Relaxed structures from a DFT study of the gas-phase protolysis RhCl(CO)2 + H2O2 → Rh(OOH)(CO)2 + HCl

They can include metastable forms and fragments. Learned potentials proposed many of the starting structures.

A free molecule (2 C, 1 H, 4 O and 1 Rh atoms, singlet), relaxed in ωB97X-D3(BJ):
8
pbc="F F F"
Rh -0.145 -0.049 0.008
C 1.394 -1.021 0.461
O 2.329 -1.621 0.718
C 0 0.912 1.582
O 0.088 1.513 2.546
O -1.724 0.614 -0.969
O -1.171 -0.422 -1.806
H -0.772 0.074 -2.54

The reactants' complex (2 C, 1 Cl, 2 H, 4 O and 1 Rh atoms, singlet), relaxed in ωB97X-D3(BJ):
10
pbc="F F F"
Rh 0.307 0.123 -0.351
C -0.213 1.906 -0.593
O -0.539 2.987 -0.736
C 1.442 0.196 -1.8
O 2.156 0.208 -2.685
Cl 0.864 -2.1 0.019
O -1.647 -1.305 1.487
H -0.995 -1.906 1.044
O -0.958 -0.058 1.404
H -0.418 -0.052 2.212
